Relaxed structures from a DFT study of the etch step (*N)3Si(NH2) + HF(g) + H2O(g) → (*N)2SiF(NH2) + *NH + H2O(g) (HF breaking the Si-N back bond, with H2O as the proton's relay) on amorphous Si3N4 with 4.3 NH2 and 4.3 NH per nm²

They can include metastable forms, forms that only their symmetry keeps from distorting, and reference structures, such as a clean host or a free molecule. Many lattices were held, and may come from another functional. Learned potentials proposed many of the starting structures, and made any amorphous part.

A slab (1 F, 31 H, 46 N, 1 O and 31 Si atoms), relaxed in r2SCAN+rVV10 with the first 39 atoms held:
110
Lattice="10.7284 0 0 0.5929 10.8538 0 0 0 25" pbc="T T F"
H 2.188 4.547 6
H 5.754 2.33 6.18
H 10.494 4.261 6.169
H 3.997 7.335 6.398
H 6.981 8.052 6.418
H 3.483 2.948 6.589
H 6.258 10.457 6.727
H 5.228 4.859 6.786
Si 1.007 4.577 6.898
H 1.956 8.568 7.009
H 10.335 1.802 7.179
N 3.734 6.919 7.282
Si 5.192 1.868 7.478
N 3.711 2.662 7.536
N 8.811 6.255 7.483
H 2.967 10.382 7.474
N 5.474 0.144 7.553
H 8.732 0.884 7.606
H 11.187 8.916 7.608
N 0.959 6.191 7.706
Si 7.428 7.49 7.714
N 8.138 0.096 7.828
Si 4.791 5.75 7.882
Si 2.231 7.385 7.867
N 10.335 8.554 8.019
N 1.193 3.546 8.275
Si 10.277 6.88 8.401
N 3.258 10.443 8.433
Si 10.619 2.415 8.501
N 6.178 6.616 8.522
Si 6.697 0.455 8.707
N 6.376 2.136 8.839
Si 2.889 3.427 8.774
Si 9.291 9.658 8.783
Si 8.696 4.95 8.914
N 7.897 8.588 8.904
N 9.094 3.269 8.985
N 3.942 4.813 9.137
N 2.371 7.853 9.543
Si 2.261 0.794 9.616
N 0.54 1.134 9.556
Si 3.486 9.261 9.628
Si 7.497 3.031 9.837
N 9.807 5.957 9.787
N 7.27 4.74 9.883
N 3.066 2.266 10.005
N 4.978 8.623 9.998
Si 6.637 8.918 10.038
Si 6.426 6.201 10.218
N 7.1 10.532 10.342
N 9.643 10.526 10.313
Si 3.92 5.102 10.82
N 3.432 10.559 10.804
Si 10.531 0.256 10.892
Si 1.952 7.08 11.103
N 7.037 7.592 11.093
N 5.013 6.286 11.25
N 2.292 5.352 11.265
N 7.79 2.464 11.46
Si 10.022 5.75 11.451
Si 8.424 10.338 11.508
Si 3.653 2.455 11.626
N 4.628 3.798 11.597
Si 4.696 7.945 11.616
N 0.975 9.664 11.587
N 11.102 7.051 11.776
N 10.52 4.122 11.864
N 4.74 1.273 12.241
N 3.03 7.988 12.154
N 10.498 1.352 12.258
Si 9.43 2.761 12.288
Si 4.382 10.704 12.258
Si 1.456 4.27 12.378
Si 10.635 8.584 12.436
N 8.957 8.866 12.366
Si 6.449 1.776 12.538
H 5.113 4.014 12.465
N 8.67 5.995 12.467
Si 7.917 7.51 12.536
N 2.229 2.718 12.605
N 5.267 9.277 12.584
Si 2.136 9.374 12.847
N 7.382 0.391 12.897
Si 1.276 1.397 13.224
H 8.734 5.464 13.33
N 2.95 10.836 13.306
H 5.762 9.111 13.457
H 7.834 10.659 13.71
N 6.197 2.896 13.811
H 1.878 5.996 13.921
N 0.85 8.85 13.872
N 9.03 3.09 13.956
N 1.497 5.053 13.962
N 7.062 7.649 14.042
H 6.961 3.446 14.179
H 6.444 6.879 14.279
H 8.551 2.29 14.366
H 5.449 2.73 14.467
H 9.925 3.127 14.452
H 2.036 4.525 14.641
N 0.797 1.809 14.84
H 10.776 5.429 14.757
H 7.683 7.804 14.829
H 0.853 8.363 14.762
H 0.109 1.162 15.215
O 9.99 5.792 15.288
H 1.589 1.788 15.476
H 9.518 5.022 15.62
H 10.623 6.831 16.176
F 11.118 7.567 16.581

A slab (1 F, 31 H, 46 N, 1 O and 31 Si atoms), relaxed in r2SCAN+rVV10 with the first 39 atoms held:
110
Lattice="10.7284 0 0 0.5929 10.8538 0 0 0 25" pbc="T T F"
H 2.188 4.547 6
H 5.754 2.33 6.18
H 10.494 4.261 6.169
H 3.997 7.335 6.398
H 6.981 8.052 6.418
H 3.483 2.948 6.589
H 6.258 10.457 6.727
H 5.228 4.859 6.786
Si 1.007 4.577 6.898
H 1.956 8.568 7.009
H 10.335 1.802 7.179
N 3.734 6.919 7.282
Si 5.192 1.868 7.478
N 3.711 2.662 7.536
N 8.811 6.255 7.483
H 2.967 10.382 7.474
N 5.474 0.144 7.553
H 8.732 0.884 7.606
H 11.187 8.916 7.608
N 0.959 6.191 7.706
Si 7.428 7.49 7.714
N 8.138 0.096 7.828
Si 4.791 5.75 7.882
Si 2.231 7.385 7.867
N 10.335 8.554 8.019
N 1.193 3.546 8.275
Si 10.277 6.88 8.401
N 3.258 10.443 8.433
Si 10.619 2.415 8.501
N 6.178 6.616 8.522
Si 6.697 0.455 8.707
N 6.376 2.136 8.839
Si 2.889 3.427 8.774
Si 9.291 9.658 8.783
Si 8.696 4.95 8.914
N 7.897 8.588 8.904
N 9.094 3.269 8.985
N 3.942 4.813 9.137
N 2.371 7.853 9.543
N 0.551 1.142 9.543
Si 2.269 0.797 9.61
Si 3.481 9.266 9.632
Si 7.486 3.035 9.842
N 9.838 5.912 9.797
N 7.274 4.749 9.887
N 3.088 2.259 9.985
N 4.974 8.635 9.997
Si 6.631 8.927 10.035
Si 6.421 6.211 10.225
N 7.096 10.54 10.332
N 9.641 10.55 10.299
Si 3.908 5.113 10.816
N 3.422 10.565 10.806
Si 10.529 0.28 10.873
Si 1.949 7.097 11.106
N 7.02 7.611 11.095
N 5 6.295 11.239
N 2.269 5.362 11.259
N 7.753 2.467 11.467
Si 9.984 5.849 11.478
Si 8.414 10.38 11.497
Si 3.648 2.45 11.608
N 4.606 3.811 11.609
Si 4.7 7.953 11.619
N 0.967 9.708 11.602
N 11.09 7.11 11.757
N 3.025 8.006 12.145
N 4.729 1.274 12.222
N 10.487 1.386 12.214
N 10.487 4.26 12.255
N 8.944 8.919 12.347
Si 4.372 10.711 12.262
Si 9.325 2.646 12.392
Si 10.618 8.634 12.426
N 2.204 2.694 12.54
H 5.037 4.059 12.495
Si 1.612 4.312 12.5
N 8.633 6.065 12.486
Si 6.408 1.801 12.583
Si 7.887 7.577 12.555
N 5.264 9.288 12.585
Si 2.135 9.383 12.846
N 7.378 0.427 12.894
Si 1.267 1.398 13.249
H 10.27 4.583 13.237
N 2.947 10.841 13.316
H 8.887 5.746 13.441
H 5.675 9.082 13.493
H 7.875 10.704 13.719
N 6.11 2.825 13.908
N 0.84 8.847 13.871
N 8.999 2.841 14.038
N 1.907 5.018 14.014
H 1.67 5.996 14.121
N 7.085 7.721 14.071
H 5.191 2.812 14.324
H 6.705 3.54 14.31
H 8.344 2.227 14.495
H 9.126 3.74 14.512
H 6.841 6.849 14.543
H 0.888 8.202 14.647
H 7.593 8.29 14.737
H 1.575 4.499 14.82
F 9.721 5.302 14.794
N 0.842 1.73 14.856
H 10.622 2.025 15.049
H 8.274 5.27 15.437
H 1.245 1.146 15.571
O 7.298 5.145 15.606
H 7.201 5.061 16.558

A slab (1 F, 31 H, 46 N, 1 O and 31 Si atoms), relaxed in r2SCAN+rVV10 with the first 39 atoms held:
110
Lattice="10.7284 0 0 0.5929 10.8538 0 0 0 25" pbc="T T F"
H 2.188 4.547 6
H 5.754 2.33 6.18
H 10.494 4.261 6.169
H 3.997 7.335 6.398
H 6.981 8.052 6.418
H 3.483 2.948 6.589
H 6.258 10.457 6.727
H 5.228 4.859 6.786
Si 1.007 4.577 6.898
H 1.956 8.568 7.009
H 10.335 1.802 7.179
N 3.734 6.919 7.282
Si 5.192 1.868 7.478
N 3.711 2.662 7.536
N 8.811 6.255 7.483
H 2.967 10.382 7.474
N 5.474 0.144 7.553
H 8.732 0.884 7.606
H 11.187 8.916 7.608
N 0.959 6.191 7.706
Si 7.428 7.49 7.714
N 8.138 0.096 7.828
Si 4.791 5.75 7.882
Si 2.231 7.385 7.867
N 10.335 8.554 8.019
N 1.193 3.546 8.275
Si 10.277 6.88 8.401
N 3.258 10.443 8.433
Si 10.619 2.415 8.501
N 6.178 6.616 8.522
Si 6.697 0.455 8.707
N 6.376 2.136 8.839
Si 2.889 3.427 8.774
Si 9.291 9.658 8.783
Si 8.696 4.95 8.914
N 7.897 8.588 8.904
N 9.094 3.269 8.985
N 3.942 4.813 9.137
N 2.371 7.853 9.543
N 0.549 1.143 9.545
Si 2.269 0.796 9.611
Si 3.48 9.266 9.631
Si 7.487 3.033 9.84
N 9.834 5.914 9.801
N 7.274 4.748 9.891
N 3.083 2.26 9.987
N 4.972 8.63 9.989
Si 6.628 8.928 10.032
Si 6.418 6.21 10.225
N 7.095 10.54 10.331
N 9.64 10.552 10.298
Si 3.907 5.115 10.816
N 3.427 10.565 10.804
Si 10.531 0.273 10.872
Si 1.947 7.105 11.103
N 7.014 7.612 11.097
N 4.999 6.297 11.243
N 2.27 5.368 11.251
N 7.757 2.457 11.463
Si 9.993 5.85 11.483
Si 8.415 10.375 11.496
Si 3.643 2.455 11.611
N 4.602 3.813 11.607
Si 4.695 7.959 11.616
N 0.978 9.699 11.583
N 11.09 7.116 11.75
N 3.024 8.01 12.148
N 4.726 1.277 12.224
N 10.484 1.378 12.22
N 10.485 4.258 12.254
N 8.947 8.911 12.334
Si 4.369 10.713 12.263
Si 9.327 2.643 12.385
Si 10.62 8.64 12.426
N 2.198 2.707 12.544
H 5.061 4.039 12.487
Si 1.612 4.328 12.496
N 8.643 6.073 12.499
Si 6.409 1.785 12.575
Si 7.884 7.582 12.551
N 5.253 9.289 12.588
N 7.369 0.408 12.898
Si 2.13 9.391 12.854
Si 1.259 1.404 13.246
H 10.273 4.576 13.246
N 2.35 0.001 13.312
H 8.831 5.695 13.437
H 5.796 9.139 13.439
H 7.851 10.667 13.71
N 6.109 2.875 13.852
N 0.834 8.871 13.858
N 8.943 2.831 14.021
N 1.913 5.099 13.982
H 1.849 6.112 13.96
N 7.068 7.766 14.063
H 6.876 3.323 14.328
H 6.41 7.031 14.305
H 5.263 2.785 14.393
H 8.694 2.005 14.543
H 9.171 3.671 14.566
H 0.742 8.375 14.732
H 1.403 4.764 14.792
F 9.851 5.145 14.799
H 7.759 7.827 14.818
N 0.808 1.661 14.856
H 10.785 2.27 15.133
H 9.708 6.555 15.445
H 1.463 1.44 15.588
O 9.586 7.501 15.738
H 9.593 7.472 16.698

A slab (1 F, 31 H, 46 N, 1 O and 31 Si atoms), relaxed in r2SCAN+rVV10 with the first 39 atoms held:
110
Lattice="10.7284 0 0 0.5929 10.8538 0 0 0 25" pbc="T T F"
H 2.188 4.547 6
H 5.754 2.33 6.18
H 10.494 4.261 6.169
H 3.997 7.335 6.398
H 6.981 8.052 6.418
H 3.483 2.948 6.589
H 6.258 10.457 6.727
H 5.228 4.859 6.786
Si 1.007 4.577 6.898
H 1.956 8.568 7.009
H 10.335 1.802 7.179
N 3.734 6.919 7.282
Si 5.192 1.868 7.478
N 3.711 2.662 7.536
N 8.811 6.255 7.483
H 2.967 10.382 7.474
N 5.474 0.144 7.553
H 8.732 0.884 7.606
H 11.187 8.916 7.608
N 0.959 6.191 7.706
Si 7.428 7.49 7.714
N 8.138 0.096 7.828
Si 4.791 5.75 7.882
Si 2.231 7.385 7.867
N 10.335 8.554 8.019
N 1.193 3.546 8.275
Si 10.277 6.88 8.401
N 3.258 10.443 8.433
Si 10.619 2.415 8.501
N 6.178 6.616 8.522
Si 6.697 0.455 8.707
N 6.376 2.136 8.839
Si 2.889 3.427 8.774
Si 9.291 9.658 8.783
Si 8.696 4.95 8.914
N 7.897 8.588 8.904
N 9.094 3.269 8.985
N 3.942 4.813 9.137
N 2.371 7.853 9.543
Si 2.261 0.791 9.622
N 0.542 1.142 9.555
Si 3.496 9.258 9.627
Si 7.487 3.028 9.844
N 9.81 5.977 9.778
N 7.286 4.745 9.911
N 3.036 2.279 10.03
N 4.992 8.626 9.998
Si 6.65 8.921 10.045
Si 6.445 6.213 10.216
N 7.112 10.531 10.344
N 9.654 10.531 10.313
Si 3.969 5.107 10.815
N 3.439 10.555 10.801
Si 10.536 0.272 10.9
H 0.225 3.686 10.917
Si 1.992 7.094 11.137
N 7.057 7.595 11.105
N 5.044 6.296 11.252
N 7.733 2.405 11.446
N 2.397 5.387 11.432
Si 10.06 5.739 11.438
N 4.709 3.779 11.539
Si 8.437 10.333 11.511
Si 3.689 2.461 11.626
N 10.282 4.036 11.595
Si 4.723 7.962 11.621
N 0.98 9.688 11.597
N 0.402 7.054 11.746
N 4.753 1.255 12.21
N 10.522 1.395 12.247
N 3.057 8.032 12.164
Si 9.352 2.728 12.252
Si 4.379 10.711 12.263
H 5.109 4.05 12.432
Si 10.659 8.577 12.418
N 8.983 8.858 12.358
Si 6.438 1.739 12.551
N 8.821 6.057 12.583
Si 7.943 7.515 12.552
N 5.273 9.29 12.6
N 2.36 2.796 12.738
N 7.394 0.367 12.906
Si 2.141 9.414 12.853
Si 2.226 4.516 12.956
H 8.441 5.246 13.07
Si 1.289 1.494 13.245
N 2.347 0.039 13.294
H 5.838 9.159 13.435
H 7.919 10.666 13.748
F 0.89 4.856 13.783
N 6.193 2.769 13.897
N 8.978 3.255 13.854
H 3.595 6.103 13.936
N 0.867 8.836 13.867
N 3.485 5.094 13.996
N 7.034 7.624 14.026
H 6.815 3.53 14.123
H 6.292 6.938 14.134
H 5.255 2.916 14.237
H 9.846 3.462 14.344
H 8.473 2.582 14.421
H 9.688 6.287 14.426
H 0.899 8.169 14.626
N 0.742 1.865 14.836
H 7.642 7.542 14.839
H 3.385 4.84 14.972
H 10.707 1.273 15.143
O 9.791 6.601 15.343
H 1.475 1.812 15.535
H 10.357 5.935 15.745

A slab (1 F, 31 H, 46 N, 1 O and 31 Si atoms), relaxed in r2SCAN+rVV10 with the first 39 atoms held:
110
Lattice="10.7284 0 0 0.5929 10.8538 0 0 0 25" pbc="T T F"
H 2.188 4.547 6
H 5.754 2.33 6.18
H 10.494 4.261 6.169
H 3.997 7.335 6.398
H 6.981 8.052 6.418
H 3.483 2.948 6.589
H 6.258 10.457 6.727
H 5.228 4.859 6.786
Si 1.007 4.577 6.898
H 1.956 8.568 7.009
H 10.335 1.802 7.179
N 3.734 6.919 7.282
Si 5.192 1.868 7.478
N 3.711 2.662 7.536
N 8.811 6.255 7.483
H 2.967 10.382 7.474
N 5.474 0.144 7.553
H 8.732 0.884 7.606
H 11.187 8.916 7.608
N 0.959 6.191 7.706
Si 7.428 7.49 7.714
N 8.138 0.096 7.828
Si 4.791 5.75 7.882
Si 2.231 7.385 7.867
N 10.335 8.554 8.019
N 1.193 3.546 8.275
Si 10.277 6.88 8.401
N 3.258 10.443 8.433
Si 10.619 2.415 8.501
N 6.178 6.616 8.522
Si 6.697 0.455 8.707
N 6.376 2.136 8.839
Si 2.889 3.427 8.774
Si 9.291 9.658 8.783
Si 8.696 4.95 8.914
N 7.897 8.588 8.904
N 9.094 3.269 8.985
N 3.942 4.813 9.137
N 2.371 7.853 9.543
Si 2.261 0.793 9.619
N 0.542 1.141 9.563
Si 3.49 9.26 9.629
Si 7.492 3.034 9.84
N 9.8 5.962 9.784
N 7.273 4.744 9.89
N 3.072 2.267 10.007
N 4.98 8.624 9.999
Si 6.637 8.916 10.041
Si 6.426 6.206 10.219
N 7.102 10.531 10.338
N 9.646 10.526 10.31
Si 3.931 5.095 10.822
N 3.427 10.557 10.808
Si 10.524 0.271 10.897
Si 1.968 7.077 11.096
N 7.03 7.595 11.111
N 5.01 6.287 11.236
N 2.312 5.351 11.29
Si 10.028 5.751 11.446
N 7.774 2.477 11.468
Si 8.425 10.321 11.502
Si 3.665 2.451 11.621
N 4.649 3.796 11.616
Si 4.707 7.942 11.623
N 0.969 9.685 11.603
N 11.112 7.057 11.74
N 10.523 4.107 11.804
N 3.032 7.995 12.144
N 4.736 1.265 12.242
N 10.486 1.365 12.267
Si 9.417 2.777 12.289
Si 4.376 10.702 12.266
Si 1.435 4.269 12.356
Si 10.641 8.576 12.408
N 8.972 8.854 12.351
Si 6.456 1.761 12.548
H 5.041 4.086 12.508
N 8.726 6.022 12.515
N 2.24 2.727 12.607
Si 7.92 7.512 12.561
N 5.248 9.276 12.598
Si 2.143 9.375 12.837
N 7.367 0.359 12.875
Si 1.264 1.412 13.228
H 8.612 5.321 13.246
N 2.933 10.847 13.31
H 5.815 9.119 13.43
H 7.95 10.707 13.748
H 1.534 6.079 13.83
N 6.263 2.749 13.927
N 9.017 3.243 13.903
N 1.446 5.071 13.937
N 0.856 8.815 13.866
H 6.652 3.673 14.041
N 7.067 7.698 14.047
H 6.436 6.955 14.338
H 8.296 2.698 14.365
H 3.455 3.208 14.392
H 5.444 2.63 14.502
H 9.858 3.184 14.476
H 0.611 4.895 14.488
F 5.297 5.426 14.542
H 0.94 8.181 14.648
N 0.78 1.899 14.814
H 2.685 4.438 14.792
H 4.565 4.79 14.805
H 7.653 7.962 14.829
O 3.494 3.882 15.093
H 0.117 1.269 15.253
H 1.549 2.052 15.458

A slab (1 F, 31 H, 46 N, 1 O and 31 Si atoms), relaxed in r2SCAN+rVV10 with the first 39 atoms held:
110
Lattice="10.7284 0 0 0.5929 10.8538 0 0 0 25" pbc="T T F"
H 2.188 4.547 6
H 5.754 2.33 6.18
H 10.494 4.261 6.169
H 3.997 7.335 6.398
H 6.981 8.052 6.418
H 3.483 2.948 6.589
H 6.258 10.457 6.727
H 5.228 4.859 6.786
Si 1.007 4.577 6.898
H 1.956 8.568 7.009
H 10.335 1.802 7.179
N 3.734 6.919 7.282
Si 5.192 1.868 7.478
N 3.711 2.662 7.536
N 8.811 6.255 7.483
H 2.967 10.382 7.474
N 5.474 0.144 7.553
H 8.732 0.884 7.606
H 11.187 8.916 7.608
N 0.959 6.191 7.706
Si 7.428 7.49 7.714
N 8.138 0.096 7.828
Si 4.791 5.75 7.882
Si 2.231 7.385 7.867
N 10.335 8.554 8.019
N 1.193 3.546 8.275
Si 10.277 6.88 8.401
N 3.258 10.443 8.433
Si 10.619 2.415 8.501
N 6.178 6.616 8.522
Si 6.697 0.455 8.707
N 6.376 2.136 8.839
Si 2.889 3.427 8.774
Si 9.291 9.658 8.783
Si 8.696 4.95 8.914
N 7.897 8.588 8.904
N 9.094 3.269 8.985
N 3.942 4.813 9.137
N 2.371 7.853 9.543
Si 2.261 0.794 9.616
N 0.54 1.134 9.554
Si 3.485 9.261 9.627
Si 7.495 3.033 9.837
N 9.806 5.958 9.79
N 7.271 4.742 9.886
N 3.063 2.267 10.009
N 4.977 8.623 9.99
Si 6.635 8.919 10.036
Si 6.422 6.202 10.218
N 7.098 10.533 10.34
N 9.641 10.532 10.31
Si 3.915 5.101 10.818
N 3.431 10.559 10.803
Si 10.531 0.256 10.888
Si 1.954 7.078 11.1
N 7.023 7.596 11.1
N 5.008 6.284 11.247
N 2.284 5.347 11.253
N 7.785 2.472 11.465
Si 10.023 5.754 11.457
Si 8.422 10.337 11.505
Si 3.649 2.457 11.63
N 4.625 3.8 11.601
Si 4.702 7.946 11.611
N 0.972 9.664 11.583
N 11.106 7.051 11.781
N 10.515 4.126 11.877
N 3.032 7.988 12.148
N 4.737 1.274 12.241
N 10.499 1.352 12.253
Si 9.428 2.756 12.288
N 8.954 8.863 12.349
Si 4.382 10.704 12.257
Si 1.454 4.274 12.385
Si 10.628 8.587 12.43
Si 6.445 1.773 12.54
H 5.1 4.021 12.472
N 8.685 6.017 12.487
N 2.228 2.724 12.616
Si 7.903 7.52 12.55
N 5.259 9.277 12.585
Si 2.14 9.372 12.837
N 7.378 0.387 12.894
Si 1.277 1.396 13.225
H 8.621 5.379 13.271
N 2.946 10.837 13.301
H 5.804 9.122 13.432
H 7.857 10.664 13.718
N 6.181 2.884 13.822
H 1.655 6.055 13.888
N 0.848 8.861 13.864
N 9.033 3.059 13.966
N 1.524 5.048 13.969
N 7.037 7.674 14.038
H 6.923 3.445 14.212
H 6.338 6.967 14.239
H 8.46 2.301 14.334
H 5.427 2.704 14.467
H 9.932 2.929 14.455
H 2.288 4.684 14.53
H 0.805 8.338 14.726
N 0.767 1.803 14.828
H 7.685 7.729 14.824
H 10.874 5.098 15.028
H 9.41 4.621 15.203
H 0.193 1.079 15.253
H 1.533 1.995 15.464
O 10.068 5.207 15.62
H 9.699 6.583 15.633
F 9.485 7.562 15.618

A slab (1 F, 31 H, 46 N, 1 O and 31 Si atoms), relaxed in r2SCAN+rVV10 with the first 39 atoms held:
110
Lattice="10.7284 0 0 0.5929 10.8538 0 0 0 25" pbc="T T F"
H 2.188 4.547 6
H 5.754 2.33 6.18
H 10.494 4.261 6.169
H 3.997 7.335 6.398
H 6.981 8.052 6.418
H 3.483 2.948 6.589
H 6.258 10.457 6.727
H 5.228 4.859 6.786
Si 1.007 4.577 6.898
H 1.956 8.568 7.009
H 10.335 1.802 7.179
N 3.734 6.919 7.282
Si 5.192 1.868 7.478
N 3.711 2.662 7.536
N 8.811 6.255 7.483
H 2.967 10.382 7.474
N 5.474 0.144 7.553
H 8.732 0.884 7.606
H 11.187 8.916 7.608
N 0.959 6.191 7.706
Si 7.428 7.49 7.714
N 8.138 0.096 7.828
Si 4.791 5.75 7.882
Si 2.231 7.385 7.867
N 10.335 8.554 8.019
N 1.193 3.546 8.275
Si 10.277 6.88 8.401
N 3.258 10.443 8.433
Si 10.619 2.415 8.501
N 6.178 6.616 8.522
Si 6.697 0.455 8.707
N 6.376 2.136 8.839
Si 2.889 3.427 8.774
Si 9.291 9.658 8.783
Si 8.696 4.95 8.914
N 7.897 8.588 8.904
N 9.094 3.269 8.985
N 3.942 4.813 9.137
N 2.371 7.853 9.543
Si 2.261 0.794 9.621
N 0.539 1.14 9.566
Si 3.489 9.259 9.626
Si 7.492 3.032 9.842
N 9.795 5.968 9.792
N 7.271 4.743 9.884
N 3.062 2.27 10.013
N 4.979 8.619 9.993
Si 6.637 8.916 10.036
Si 6.425 6.2 10.216
N 7.099 10.53 10.338
N 9.642 10.526 10.311
Si 3.924 5.094 10.821
N 3.432 10.553 10.804
Si 10.52 0.271 10.898
Si 1.964 7.063 11.093
N 7.037 7.589 11.096
N 2.29 5.334 11.241
N 5.012 6.283 11.246
N 7.774 2.483 11.467
Si 10.024 5.753 11.452
Si 8.419 10.329 11.505
Si 3.653 2.451 11.635
N 4.622 3.801 11.627
Si 4.703 7.942 11.613
N 0.972 9.681 11.595
N 0.389 7.047 11.773
N 10.518 4.128 11.856
N 3.033 7.981 12.143
N 4.743 1.269 12.223
N 10.481 1.357 12.278
Si 9.407 2.76 12.311
Si 4.393 10.702 12.253
Si 1.447 4.258 12.364
Si 10.641 8.582 12.413
N 8.972 8.865 12.355
H 5.113 4.024 12.489
N 8.699 6.016 12.508
Si 7.919 7.523 12.54
Si 6.459 1.769 12.574
N 2.221 2.712 12.623
N 5.258 9.269 12.587
Si 2.152 9.367 12.826
N 7.349 0.352 12.878
Si 1.27 1.385 13.231
N 2.952 10.83 13.301
H 8.848 5.635 13.439
H 5.817 9.122 13.425
H 1.382 6.043 13.846
H 8.041 10.756 13.774
N 6.138 2.818 13.895
N 1.559 5.043 13.946
N 0.861 8.833 13.867
N 8.965 2.958 13.959
N 7.055 7.666 14.037
H 6.448 6.876 14.242
H 8.75 3.898 14.274
H 2.513 4.96 14.293
H 5.315 2.579 14.432
H 6.934 3.027 14.482
H 9.696 2.594 14.563
H 0.934 8.202 14.653
H 7.685 7.747 14.83
N 0.769 1.667 14.887
H 0.215 0.866 15.192
H 0.705 4.627 15.296
H 1.587 1.678 15.492
F 8.871 5.544 15.482
H 9.693 5.05 15.826
H 10.828 3.436 16.054
O 10.893 4.401 16.131

A slab (1 F, 31 H, 46 N, 1 O and 31 Si atoms), relaxed in r2SCAN+rVV10 with the first 39 atoms held:
110
Lattice="10.7284 0 0 0.5929 10.8538 0 0 0 25" pbc="T T F"
H 2.188 4.547 6
H 5.754 2.33 6.18
H 10.494 4.261 6.169
H 3.997 7.335 6.398
H 6.981 8.052 6.418
H 3.483 2.948 6.589
H 6.258 10.457 6.727
H 5.228 4.859 6.786
Si 1.007 4.577 6.898
H 1.956 8.568 7.009
H 10.335 1.802 7.179
N 3.734 6.919 7.282
Si 5.192 1.868 7.478
N 3.711 2.662 7.536
N 8.811 6.255 7.483
H 2.967 10.382 7.474
N 5.474 0.144 7.553
H 8.732 0.884 7.606
H 11.187 8.916 7.608
N 0.959 6.191 7.706
Si 7.428 7.49 7.714
N 8.138 0.096 7.828
Si 4.791 5.75 7.882
Si 2.231 7.385 7.867
N 10.335 8.554 8.019
N 1.193 3.546 8.275
Si 10.277 6.88 8.401
N 3.258 10.443 8.433
Si 10.619 2.415 8.501
N 6.178 6.616 8.522
Si 6.697 0.455 8.707
N 6.376 2.136 8.839
Si 2.889 3.427 8.774
Si 9.291 9.658 8.783
Si 8.696 4.95 8.914
N 7.897 8.588 8.904
N 9.094 3.269 8.985
N 3.942 4.813 9.137
N 2.371 7.853 9.543
Si 2.26 0.793 9.617
N 0.539 1.137 9.558
Si 3.485 9.261 9.627
Si 7.495 3.029 9.837
N 9.805 5.96 9.792
N 7.273 4.741 9.891
N 3.066 2.264 10.003
N 4.977 8.624 9.994
Si 6.636 8.918 10.037
Si 6.423 6.202 10.219
N 7.098 10.532 10.341
N 9.642 10.53 10.311
Si 3.916 5.101 10.818
N 3.427 10.556 10.805
Si 10.526 0.263 10.893
Si 1.953 7.078 11.096
N 7.025 7.596 11.102
N 2.283 5.347 11.244
N 5.007 6.284 11.248
N 7.785 2.457 11.456
Si 10.022 5.76 11.461
Si 8.422 10.343 11.507
Si 3.647 2.451 11.625
N 4.615 3.8 11.605
Si 4.701 7.946 11.613
N 0.97 9.672 11.592
N 11.107 7.056 11.775
N 10.516 4.135 11.882
N 4.736 1.27 12.235
N 3.03 7.985 12.151
N 10.486 1.359 12.259
Si 9.426 2.764 12.295
Si 4.378 10.704 12.259
Si 1.457 4.264 12.365
Si 10.628 8.589 12.429
N 8.954 8.868 12.353
Si 6.445 1.775 12.54
H 5.104 4.008 12.473
N 8.702 6.031 12.51
N 2.219 2.712 12.6
Si 7.904 7.524 12.554
N 5.256 9.277 12.589
Si 2.139 9.374 12.841
N 7.381 0.39 12.901
Si 1.26 1.397 13.236
H 8.578 5.358 13.259
N 2.945 10.839 13.308
H 5.795 9.124 13.44
H 7.84 10.657 13.714
N 6.167 2.892 13.813
H 1.787 6.051 13.836
N 8.967 3.133 13.918
N 0.848 8.85 13.866
N 1.591 5.057 13.951
N 7.037 7.676 14.045
H 6.949 3.403 14.202
H 6.342 6.961 14.234
H 8.601 2.339 14.432
H 5.428 2.691 14.47
H 9.692 3.564 14.481
H 2.374 4.653 14.459
H 0.823 8.308 14.717
H 7.687 7.702 14.83
N 0.781 1.78 14.85
H 0.403 5.097 15.026
H 10.653 1.319 15.135
H 1.498 1.53 15.523
O 10.361 5.19 15.71
H 9.832 6.562 15.759
F 9.495 7.488 15.754
H 10.696 4.857 16.548
